Relaxed structures from a DFT study of these cases:
- Hf on Ga's site with added H near the interface of amorphous Al2O3 on amorphous InGa3Zn2O8
- Hf on Ga's site near the interface of amorphous Al2O3 on amorphous InGa3Zn2O8

They can include metastable forms and reference structures, such as a clean host or a free molecule. Learned potentials proposed many of the starting structures, and made any amorphous part.

A periodic cell (Al52Ga29HHfIn10O158Zn20, charge +2), relaxed in r2SCAN:
271
Lattice="11 0 0 0 11 0 0 0 25.3497" pbc="T T T"
Ga 8.356 3.878 0.219
O 7.836 9.378 0.225
O 0.266 9.896 0.269
In 2.519 3.899 0.426
Zn 7.509 0.33 0.716
Zn 3.603 0.678 0.682
O 5.601 7.188 0.757
Ga 9.562 9.091 0.909
Ga 5.537 5.233 0.982
Ga 3.421 7.329 1.019
O 5.774 3.206 1.213
O 8.922 5.429 1.197
O 3.675 5.459 1.191
O 1.497 7.717 1.212
In 10.959 6.178 1.258
O 8.996 2.792 1.592
O 0.367 0.977 1.74
O 2.982 2.291 1.686
Zn 10.942 2.864 1.673
O 3.28 10.104 1.734
Zn 1.427 9.699 1.879
O 8.945 10.546 2.131
O 6.248 0.385 2.223
O 9.828 7.793 2.314
O 0.756 4.459 2.36
Ga 6.014 2.136 2.643
O 5.972 5.51 2.845
Zn 8.269 6.428 2.763
O 3.896 7.811 2.814
Ga 10.264 0.385 3.102
Zn 8.707 3.732 3.201
O 7.222 7.996 3.166
Ga 5.585 7.284 3.374
Ga 2.791 2.02 3.463
Ga 3.826 9.87 3.452
In 7.248 10.014 3.477
O 0.337 9.827 3.568
O 4.61 2.586 3.89
O 7.263 2.561 3.934
Zn 4.696 4.618 3.923
O 0.885 6.699 3.911
Ga 10.661 8.074 3.945
Ga 1.215 4.801 4.118
O 2.856 0.357 4.153
O 9.995 1.847 4.236
O 8.746 5.256 4.298
Zn 2.724 7.134 4.329
O 5.372 9.773 4.435
O 1.725 2.938 4.613
O 3.056 5.216 4.766
O 8.59 10.728 4.935
O 2.878 8.911 5.05
Ga 8.28 1.573 5.145
Zn 1.535 10.357 5.065
O 5.118 7.227 5.223
Ga 5.414 2.514 5.589
O 9.997 8.035 5.63
O 5.862 4.31 5.696
Zn 10.756 2.806 5.795
O 0.476 4.66 5.882
Ga 4.521 8.846 5.975
O 6.601 1.215 6.085
In 7.831 4.915 6.163
O 8.764 2.849 6.482
Zn 4.778 5.881 6.491
Zn 10.661 6.325 6.54
In 2.392 3.882 6.6
O 0.505 10.318 6.647
In 9.167 9.667 6.671
O 3.998 2.446 6.797
O 4.453 10.4 7.042
O 7.105 9.259 7.131
O 1.304 7.055 7.337
Ga 6.225 10.851 7.267
O 0.924 2.322 7.411
O 9.099 5.778 7.489
Zn 1.68 0.519 7.637
Ga 0.81 8.736 7.673
O 6.239 6.04 7.804
O 3.627 5.101 7.869
O 4.194 7.997 7.892
O 8.933 0.267 8.13
In 8.001 2.161 8.429
O 10.1 8.802 8.436
Ga 4.44 1.877 8.492
Zn 2.731 6.725 8.646
In 6.318 7.955 8.608
O 6.107 1.1 8.685
O 1.98 9.573 8.784
Ga 3.848 9.718 8.772
O 3.132 0.726 8.966
O 7.085 3.922 9.03
Ga 5.416 4.754 8.954
Ga 0.252 2.615 9.134
Zn 8.752 5.06 9.226
O 9.571 3.176 9.539
O 4.452 3.249 9.71
O 1.455 3.893 9.671
O 5.489 9.632 9.674
Ga 9.538 7.887 9.899
Ga 9.544 10.92 9.865
O 0.161 0.902 9.974
O 7.751 7.447 10.026
Zn 1.8 10.943 10.32
O 9.995 6.184 10.411
O 5.075 5.869 10.471
O 1.949 6.944 10.478
Zn 6.284 0.159 10.597
O 8.143 0.954 10.616
H 5.837 6.456 10.624
Ga 2.897 3.271 10.657
O 9.869 9.446 11.006
In 0.749 5.32 11.171
O 2.959 9.73 11.234
O 2.402 1.734 11.557
In 9.032 2.588 11.665
Zn 8.082 6.442 11.764
Ga 2.245 8.172 11.822
O 5.202 0.946 12.002
O 2.868 4.605 11.964
O 10.977 3.38 12.102
O 8.263 4.582 12.108
Zn 3.55 0.118 12.451
O 6.208 6.889 12.527
Hf 4.578 5.732 12.572
Ga 0.871 1.523 12.664
Ga 9.974 9.124 12.873
O 10.083 1.075 12.966
O 3.47 7.391 13.008
O 8.62 7.874 13.036
O 0.703 8.287 12.992
O 5.079 3.751 13.102
Ga 5.907 2.099 13.201
O 0.522 5.611 13.276
O 1.812 0.032 13.433
O 7.662 2.475 13.45
Zn 3.199 3.316 13.514
Ga 6.865 8.31 13.575
O 6.661 10.095 13.698
Al 8.081 4.189 13.794
Al 0.18 4.01 13.862
O 1.419 2.685 14.023
Al 0.71 7.02 14.259
O 9.853 9.947 14.532
O 9.599 3.87 14.615
O 4.366 5.775 14.747
Ga 9.616 0.793 14.76
O 7.565 5.591 14.757
Al 3.733 7.545 14.872
O 5.479 1.508 14.981
O 3.427 9.354 15.029
O 5.898 7.687 15.113
Al 2.031 10.486 15.08
O 2.13 6.738 15.228
Al 6.478 10.985 15.175
O 10.415 7.23 15.405
O 3.269 3.481 15.535
Al 5.944 5.863 15.594
O 8.076 0.488 15.828
O 0.828 4.261 15.786
Al 8.806 6.525 15.792
Al 1.51 2.475 15.877
Al 2.489 5.104 15.855
O 2.393 0.948 16.007
O 10.657 1.862 15.973
Al 4.814 2.772 16.129
O 8.38 8.257 16.105
Al 10.103 8.936 16.052
O 0.813 9.635 16.067
Al 9.879 3.549 16.425
O 5.89 4.177 16.372
O 5.819 9.905 16.416
Al 6.712 8.326 16.696
Al 4.165 9.42 16.673
O 9.076 5.165 16.91
O 4.069 7.665 16.887
O 8.178 2.88 16.98
O 6.817 6.408 17.13
Al 7.391 4.435 17.345
Al 8.05 1.216 17.476
O 4.442 1.996 17.63
O 2.66 5.306 17.58
O 3.047 10.218 17.657
O 1.675 2.587 17.763
Al 1.311 9.641 17.794
Al 2.83 1.044 17.914
Al 2.975 6.982 18.124
O 10.312 9.121 18.076
O 10.449 3.474 18.202
O 1.523 7.962 18.231
O 6.636 0.621 18.318
O 9.475 0.797 18.442
Al 1.313 4.339 18.406
O 6.936 8.584 18.429
Al 0.038 1.796 18.527
O 1.041 0.234 18.566
O 0.234 5.735 18.581
Al 7.355 6.873 18.909
Al 9.566 5.077 18.958
O 9.107 6.892 19.037
Al 10.876 7.443 18.952
O 7.614 4.807 19.06
Al 5.261 1.591 19.201
Al 9.564 10.239 19.335
Al 6.48 10.088 19.404
O 3.535 0.972 19.647
O 3.585 6.794 19.744
O 4.833 9.366 19.653
O 6.08 2.938 20.122
O 2.007 4.25 20.087
O 6.075 6.47 20.069
O 0.587 1.914 20.236
O 8.073 10.079 20.222
Al 1.096 0.166 20.479
Al 6.25 4.728 20.527
O 5.831 0.486 20.615
Al 5.016 7.85 20.645
O 2.221 9.765 20.574
O 9.885 4.722 20.673
O 0.288 7.516 20.67
Al 3.901 10.504 20.669
Al 3.056 5.52 20.829
O 10.555 10.329 20.755
Al 1.405 3.038 21.265
O 4.48 4.622 21.391
Al 6.672 1.842 21.489
Al 0.141 5.846 21.548
Al 1.828 8.171 21.537
O 6.356 8.602 21.611
O 1.899 6.266 21.921
O 3.687 8.189 21.881
Al 7.714 9.585 21.899
O 8.35 2.36 21.976
O 7.283 4.9 22.031
Al 8.968 4.231 22.151
O 1.111 0.418 22.27
O 2.787 2.455 22.256
O 0.507 3.999 22.4
O 4.022 10.942 22.477
Al 10.725 10.187 22.59
Al 4.224 3.411 22.667
O 9.201 9.065 22.72
O 5.713 2.475 22.846
O 9.865 6.045 22.766
O 7.201 0.109 22.857
Al 2.586 0.828 23.049
O 0.916 8.84 23.036
O 5.08 6.392 23.45
Al 8.535 1.371 23.469
Al 6.654 5.768 23.456
Al 4.276 7.905 23.495
Al 5.472 10.804 23.535
Al 9.317 7.479 23.553
O 10.04 0.488 23.868
O 9.33 3.777 23.946
Al 0.094 3.977 24.079
O 7.651 7.115 24.057
O 5.441 9.142 24.153
O 4.103 3.497 24.428
O 2.167 0.546 24.701
O 2.947 8.002 24.652
Al 5.76 2.614 24.771
O 6.69 4.579 24.834
Al 1.121 8.382 24.785
O 5.188 0.871 24.914
O 7.583 1.931 24.872
O 0.964 5.174 25.021
O 10.333 7.697 24.994
O 0.582 2.601 25.077
Al 6.632 8.192 25.075
Al 0.452 0.753 25.217

A periodic cell (Al52Ga29HHfIn10O158Zn20, charge +2), relaxed in r2SCAN:
271
Lattice="11 0 0 0 11 0 0 0 25.3497" pbc="T T T"
Ga 8.357 3.89 0.226
O 7.848 9.38 0.229
O 0.277 9.903 0.278
In 2.518 3.899 0.432
Zn 7.52 0.333 0.71
Zn 3.611 0.666 0.683
O 5.6 7.187 0.74
Ga 9.574 9.092 0.915
Ga 5.536 5.229 0.984
Ga 3.435 7.334 1.018
O 5.786 3.197 1.218
O 8.935 5.446 1.168
O 3.677 5.461 1.182
In 10.969 6.185 1.243
O 1.508 7.72 1.206
O 8.976 2.803 1.61
O 0.367 0.994 1.748
O 2.995 2.284 1.676
Zn 10.921 2.876 1.672
O 3.296 10.088 1.73
Zn 1.443 9.689 1.886
O 8.959 10.548 2.137
O 6.247 0.363 2.203
O 0.769 4.464 2.333
O 9.839 7.791 2.313
Ga 6.004 2.109 2.64
O 5.979 5.498 2.838
Zn 8.282 6.4 2.756
O 3.914 7.804 2.816
Ga 10.277 0.385 3.111
O 7.238 7.978 3.152
Zn 8.675 3.671 3.255
Ga 5.601 7.27 3.381
Ga 2.793 2.009 3.452
Ga 3.849 9.85 3.453
In 7.261 10 3.459
O 0.351 9.828 3.573
O 4.61 2.563 3.889
Zn 4.72 4.596 3.936
O 0.907 6.709 3.898
Ga 10.675 8.073 3.943
O 7.235 2.484 3.972
O 2.874 0.342 4.134
Ga 1.228 4.806 4.089
O 9.961 1.83 4.255
O 8.717 5.228 4.301
Zn 2.748 7.13 4.344
O 5.4 9.757 4.43
O 1.715 2.933 4.582
O 3.062 5.206 4.741
O 8.57 10.683 4.963
O 2.924 8.901 5.066
Zn 1.573 10.339 5.065
Ga 8.268 1.525 5.204
O 5.143 7.201 5.223
Ga 5.43 2.469 5.587
O 10.007 8.016 5.628
O 5.854 4.277 5.689
Zn 10.726 2.837 5.777
O 0.474 4.669 5.842
Ga 4.588 8.832 5.989
O 6.611 1.19 6.177
In 7.801 4.939 6.176
O 8.746 2.852 6.502
Zn 4.781 5.867 6.503
Zn 10.675 6.312 6.543
In 2.396 3.88 6.562
O 0.558 10.327 6.65
In 9.06 9.562 6.681
O 3.986 2.419 6.771
O 4.476 10.384 7.054
O 7.028 9.148 7.207
O 0.907 2.362 7.37
O 1.292 7.046 7.368
Ga 6.256 10.798 7.371
O 9.109 5.773 7.49
Zn 1.667 0.569 7.597
Ga 0.836 8.75 7.654
O 3.603 5.084 7.842
O 6.269 5.986 7.788
O 4.195 7.963 7.893
O 8.786 0.216 8.107
In 7.945 2.163 8.434
O 10.117 8.845 8.415
Ga 4.407 1.861 8.471
O 6.065 1.093 8.742
Zn 2.735 6.705 8.67
In 6.211 7.835 8.784
Ga 3.832 9.697 8.751
O 3.083 0.707 8.922
O 1.99 9.465 8.858
Ga 5.4 4.766 8.999
Ga 0.223 2.611 9.088
O 7.064 3.912 9.135
Zn 8.744 5.032 9.202
O 9.549 3.164 9.533
O 4.406 3.227 9.704
O 1.413 3.881 9.669
O 5.439 9.627 9.716
O 0.126 0.867 9.831
Ga 9.507 10.908 9.814
Ga 9.577 7.916 9.864
O 7.796 7.554 10.07
O 4.985 5.995 10.339
Zn 1.752 10.902 10.289
O 9.999 6.197 10.383
O 2.001 6.875 10.55
Zn 6.244 0.168 10.625
O 8.132 0.941 10.623
Ga 2.839 3.201 10.631
O 9.924 9.465 10.987
In 0.718 5.293 11.181
O 2.916 9.741 11.285
O 2.313 1.657 11.477
Zn 8.187 6.446 11.65
In 9.033 2.583 11.652
Ga 2.238 8.172 11.843
O 5.159 0.997 12.018
O 2.821 4.524 11.962
O 10.966 3.384 12.128
O 8.304 4.609 12.127
Hf 4.503 5.741 12.182
Zn 3.509 0.147 12.453
Ga 0.872 1.541 12.686
O 6.327 6.729 12.693
Ga 10 9.156 12.848
O 10.082 1.077 12.965
O 5.122 3.879 13.029
O 3.567 7.38 12.951
O 8.628 7.899 13.004
O 0.701 8.289 13.012
Ga 5.885 2.183 13.17
O 0.503 5.631 13.28
O 7.654 2.484 13.432
H 6.741 6.201 13.422
O 1.785 0.049 13.458
Zn 3.26 3.433 13.579
Ga 6.969 8.397 13.674
O 6.662 10.151 13.681
Al 8.11 4.171 13.795
Al 0.211 4.029 13.898
O 1.47 2.71 14.01
Al 0.664 7.027 14.29
O 9.836 9.95 14.519
O 9.611 3.877 14.632
O 7.498 5.579 14.732
Ga 9.633 0.799 14.761
Al 3.738 7.539 14.814
O 4.248 5.757 14.934
O 5.491 1.562 14.964
O 3.413 9.348 15.015
O 5.868 7.676 15.076
Al 2.019 10.492 15.089
Al 6.477 0.037 15.166
O 2.105 6.819 15.223
O 10.354 7.23 15.431
O 3.291 3.458 15.566
Al 5.863 5.842 15.657
O 8.084 0.494 15.825
O 0.888 4.295 15.762
Al 2.604 5.175 15.825
Al 8.734 6.539 15.844
Al 1.555 2.507 15.872
O 2.394 0.951 16.017
O 10.675 1.878 15.962
O 8.31 8.298 16.044
Al 10.074 8.949 16.047
O 0.788 9.648 16.066
Al 4.822 2.76 16.16
Al 9.873 3.536 16.429
O 5.889 4.168 16.429
O 5.804 9.93 16.379
Al 6.652 8.339 16.7
Al 4.152 9.437 16.651
O 9.048 5.146 16.897
O 4.134 7.701 16.937
O 8.179 2.857 16.986
O 6.846 6.429 17.103
Al 7.397 4.397 17.372
Al 8.054 1.197 17.485
O 4.447 1.973 17.646
O 2.686 5.341 17.573
O 3.038 10.219 17.652
O 1.684 2.602 17.765
Al 1.302 9.648 17.787
Al 2.825 1.042 17.921
Al 2.998 7.014 18.132
O 10.296 9.122 18.066
O 10.444 3.478 18.193
O 1.527 7.973 18.226
O 6.637 0.608 18.321
O 9.485 0.798 18.442
Al 1.342 4.365 18.375
O 6.93 8.589 18.424
Al 0.047 1.809 18.525
O 1.041 0.241 18.564
O 0.234 5.738 18.555
Al 7.358 6.881 18.909
Al 10.884 7.443 18.939
Al 9.576 5.077 18.955
O 9.11 6.894 19.006
O 7.617 4.814 19.067
Al 5.261 1.581 19.217
Al 9.569 10.243 19.337
Al 6.481 10.085 19.42
O 3.529 0.965 19.66
O 4.831 9.371 19.659
O 3.584 6.81 19.759
O 6.085 2.939 20.12
O 2.006 4.267 20.076
O 6.074 6.472 20.059
O 0.59 1.921 20.234
O 8.081 10.078 20.221
Al 1.099 0.174 20.479
Al 6.247 4.731 20.533
O 5.843 0.489 20.622
Al 5.016 7.854 20.649
O 2.212 9.762 20.57
O 9.887 4.734 20.669
O 0.29 7.511 20.66
Al 3.888 10.492 20.678
Al 3.056 5.526 20.831
O 10.56 10.335 20.756
Al 1.41 3.05 21.256
O 4.481 4.623 21.385
Al 6.68 1.847 21.492
Al 0.145 5.85 21.549
Al 1.829 8.174 21.536
O 6.368 8.607 21.596
O 1.902 6.274 21.925
O 3.691 8.212 21.884
Al 7.722 9.591 21.902
O 8.358 2.367 21.974
O 7.286 4.906 22.03
Al 8.973 4.24 22.152
O 1.118 0.423 22.268
O 2.788 2.468 22.254
O 0.504 4.004 22.393
O 4.023 10.95 22.477
Al 10.731 10.194 22.593
Al 4.228 3.418 22.671
O 9.208 9.069 22.72
O 5.719 2.483 22.845
O 9.866 6.049 22.765
O 7.21 0.116 22.856
O 0.921 8.845 23.034
Al 2.589 0.84 23.05
O 5.083 6.398 23.421
Al 8.546 1.381 23.47
Al 6.656 5.773 23.458
Al 4.283 7.913 23.495
Al 5.477 10.811 23.531
Al 9.321 7.484 23.555
O 10.048 0.492 23.869
O 9.331 3.779 23.947
Al 0.097 3.979 24.076
O 7.655 7.121 24.054
O 5.456 9.147 24.145
O 4.107 3.5 24.431
O 2.17 0.555 24.701
O 2.957 8.012 24.651
Al 5.764 2.616 24.774
O 6.688 4.581 24.835
Al 1.132 8.39 24.785
O 5.19 0.875 24.909
O 7.59 1.934 24.871
O 0.974 5.179 25.005
O 10.343 7.708 24.99
O 0.576 2.606 25.08
Al 6.641 8.197 25.078
Al 0.459 0.758 25.227

A periodic cell (Al52Ga29HHfIn10O158Zn20, charge +2), relaxed in r2SCAN:
271
Lattice="11 0 0 0 11 0 0 0 25.3497" pbc="T T T"
Ga 8.36 3.885 0.227
O 7.848 9.377 0.228
O 0.278 9.901 0.281
In 2.514 3.891 0.437
Zn 7.514 0.326 0.708
Zn 3.612 0.662 0.681
O 5.601 7.182 0.739
Ga 9.573 9.088 0.916
Ga 5.535 5.22 0.98
Ga 3.438 7.328 1.009
O 5.785 3.187 1.218
O 8.94 5.441 1.17
O 3.677 5.456 1.177
In 10.973 6.181 1.247
O 1.511 7.716 1.202
O 8.974 2.801 1.615
O 2.994 2.276 1.681
Zn 10.917 2.872 1.674
O 3.294 10.088 1.734
O 0.37 0.991 1.75
Zn 1.442 9.681 1.889
O 8.961 10.541 2.142
O 6.247 0.35 2.205
O 0.777 4.454 2.331
O 9.839 7.787 2.314
Ga 6.002 2.097 2.639
O 5.979 5.485 2.832
Zn 8.287 6.392 2.764
O 3.916 7.797 2.806
Ga 10.283 0.378 3.112
O 7.239 7.971 3.143
Zn 8.663 3.67 3.258
Ga 5.603 7.259 3.365
Ga 2.789 1.994 3.455
Ga 3.851 9.846 3.453
In 7.266 9.99 3.462
O 0.351 9.819 3.579
O 4.607 2.548 3.889
Zn 4.722 4.583 3.933
O 0.898 6.697 3.886
Ga 10.669 8.065 3.948
O 7.236 2.469 3.968
O 2.869 0.331 4.146
Ga 1.224 4.794 4.09
O 9.968 1.813 4.264
O 8.703 5.219 4.313
Zn 2.741 7.116 4.316
O 5.402 9.748 4.431
O 1.717 2.923 4.59
O 3.062 5.198 4.735
O 8.566 10.665 4.98
O 2.926 8.879 5.051
Zn 1.573 10.308 5.073
Ga 8.27 1.51 5.199
O 5.154 7.183 5.21
Ga 5.419 2.453 5.589
O 10.002 8.009 5.632
O 5.844 4.258 5.69
Zn 10.706 2.844 5.793
O 0.473 4.665 5.842
Ga 4.585 8.803 5.973
O 6.604 1.176 6.167
In 7.789 4.924 6.198
O 8.744 2.831 6.5
Zn 4.77 5.856 6.492
In 2.394 3.866 6.556
Zn 10.669 6.308 6.557
In 9.068 9.549 6.703
O 0.598 10.307 6.686
O 3.975 2.388 6.777
O 4.465 10.351 7.043
O 7.034 9.142 7.221
Ga 6.241 10.781 7.34
O 0.903 2.369 7.39
O 1.293 7.046 7.359
O 9.112 5.745 7.499
Zn 1.686 0.597 7.563
Ga 0.842 8.74 7.712
O 3.603 5.062 7.838
O 6.263 5.973 7.77
O 4.194 7.932 7.881
O 8.838 0.207 8.119
In 7.963 2.129 8.436
O 10.115 8.82 8.444
Ga 4.409 1.831 8.478
O 6.066 1.052 8.734
Zn 2.726 6.678 8.653
Ga 3.83 9.662 8.737
In 6.213 7.814 8.779
O 3.085 0.662 8.899
O 2.001 9.395 8.949
Ga 5.409 4.726 8.967
Ga 0.239 2.604 9.123
O 7.075 3.883 9.074
Zn 8.749 5.023 9.231
O 9.555 3.143 9.548
O 4.415 3.195 9.699
O 1.429 3.882 9.691
O 5.412 9.584 9.736
Ga 9.527 10.893 9.838
O 0.146 0.863 9.882
Ga 9.568 7.876 9.895
O 7.787 7.522 10.062
Zn 1.802 10.931 10.294
O 5.029 5.884 10.353
O 10.004 6.164 10.367
O 1.941 6.889 10.52
Zn 6.251 0.129 10.614
O 8.133 0.922 10.627
Ga 2.875 3.265 10.665
O 9.911 9.442 11.008
In 0.702 5.283 11.185
O 2.934 9.745 11.341
O 2.343 1.696 11.492
In 9.022 2.582 11.659
Zn 7.972 6.47 11.713
Ga 2.073 8.224 11.737
O 5.19 0.961 12.027
O 2.866 4.597 11.989
O 10.953 3.39 12.137
O 8.236 4.615 12.089
Hf 4.724 5.684 12.24
Zn 3.509 0.196 12.484
O 6.18 6.974 12.582
H 4.244 8.219 12.589
Ga 0.871 1.553 12.681
O 3.621 7.545 12.914
Ga 9.945 9.15 12.871
O 10.087 1.07 12.961
O 5.175 3.817 13.022
O 8.642 7.854 13.049
O 0.678 8.305 13.003
Ga 5.936 2.123 13.191
O 0.511 5.642 13.274
O 1.792 0.065 13.468
O 7.691 2.495 13.456
Zn 3.264 3.456 13.559
Ga 6.932 8.314 13.652
O 6.674 10.093 13.713
Al 8.098 4.223 13.778
Al 0.215 4.044 13.904
O 1.47 2.719 14.003
Al 0.681 7.039 14.275
O 9.835 9.956 14.539
O 9.609 3.925 14.628
Ga 9.629 0.808 14.759
O 7.547 5.609 14.751
O 4.279 5.768 14.853
O 5.504 1.522 14.97
Al 3.797 7.564 14.959
O 3.45 9.382 15.039
O 5.846 7.681 15.126
Al 2.035 10.505 15.099
O 2.149 6.824 15.162
Al 6.496 10.995 15.182
O 10.404 7.244 15.438
O 3.312 3.464 15.542
Al 5.917 5.838 15.582
O 0.913 4.317 15.738
O 8.09 0.501 15.837
Al 2.615 5.172 15.795
Al 8.792 6.527 15.792
O 10.668 1.905 15.947
Al 1.553 2.522 15.861
O 2.395 0.97 16.021
Al 4.838 2.753 16.142
O 8.338 8.261 16.078
Al 10.084 8.953 16.063
O 0.803 9.656 16.07
Al 9.841 3.545 16.427
O 5.901 4.163 16.367
O 5.831 9.915 16.423
Al 6.682 8.311 16.719
Al 4.171 9.472 16.695
O 9.058 5.173 16.914
O 4.069 7.72 16.92
O 8.165 2.884 16.992
O 6.79 6.404 17.132
Al 7.38 4.446 17.356
Al 8.047 1.221 17.489
O 2.679 5.354 17.544
O 4.454 1.989 17.64
O 3.034 10.246 17.666
O 1.684 2.62 17.757
Al 1.302 9.665 17.794
Al 2.823 1.069 17.922
Al 2.969 7.015 18.134
O 10.293 9.14 18.067
O 10.448 3.493 18.182
O 1.514 7.99 18.236
O 6.638 0.618 18.33
O 9.483 0.823 18.442
Al 1.339 4.379 18.366
O 6.931 8.576 18.444
Al 0.045 1.826 18.527
O 1.034 0.258 18.566
O 0.239 5.754 18.562
Al 7.352 6.865 18.921
Al 9.575 5.087 18.95
O 9.106 6.899 19.03
Al 10.871 7.457 18.95
O 7.611 4.82 19.068
Al 5.264 1.59 19.215
Al 9.57 10.266 19.334
Al 6.48 10.081 19.427
O 4.817 9.378 19.636
O 3.526 0.989 19.658
O 3.583 6.809 19.747
O 6.088 2.937 20.128
O 2.012 4.274 20.066
O 6.07 6.473 20.082
O 0.59 1.934 20.235
O 8.085 10.104 20.22
Al 1.099 0.186 20.481
Al 6.247 4.728 20.538
O 5.825 0.486 20.624
Al 5.012 7.862 20.636
O 2.216 9.776 20.572
O 9.89 4.733 20.665
O 0.287 7.523 20.668
Al 3.896 10.512 20.671
Al 3.06 5.53 20.829
O 10.561 10.343 20.754
Al 1.415 3.061 21.252
O 4.479 4.622 21.388
Al 6.68 1.839 21.498
Al 0.144 5.855 21.547
Al 1.829 8.183 21.535
O 6.361 8.643 21.568
O 1.903 6.278 21.92
O 3.692 8.209 21.877
Al 7.726 9.604 21.895
O 8.36 2.366 21.973
O 7.288 4.901 22.034
Al 8.976 4.237 22.148
O 1.113 0.432 22.27
O 2.787 2.471 22.254
O 0.509 4.01 22.393
O 4.019 10.952 22.478
Al 10.731 10.199 22.591
Al 4.228 3.417 22.673
O 9.207 9.072 22.717
O 5.718 2.481 22.849
O 9.866 6.049 22.764
O 7.208 0.125 22.85
O 0.922 8.852 23.035
Al 2.586 0.843 23.05
O 5.087 6.398 23.421
Al 8.551 1.39 23.472
Al 6.659 5.769 23.459
Al 4.283 7.91 23.489
Al 5.476 10.809 23.527
Al 9.322 7.486 23.552
O 10.047 0.492 23.873
O 9.333 3.772 23.945
O 7.655 7.121 24.049
Al 0.099 3.979 24.075
O 5.459 9.143 24.136
O 4.106 3.494 24.435
O 2.957 8.01 24.645
O 2.17 0.553 24.701
Al 5.764 2.609 24.775
O 6.69 4.58 24.838
Al 1.132 8.39 24.784
O 5.195 0.866 24.91
O 7.591 1.933 24.874
O 0.974 5.177 25.007
O 10.343 7.707 24.989
O 0.577 2.604 25.081
Al 6.64 8.194 25.075
Al 0.46 0.756 25.228
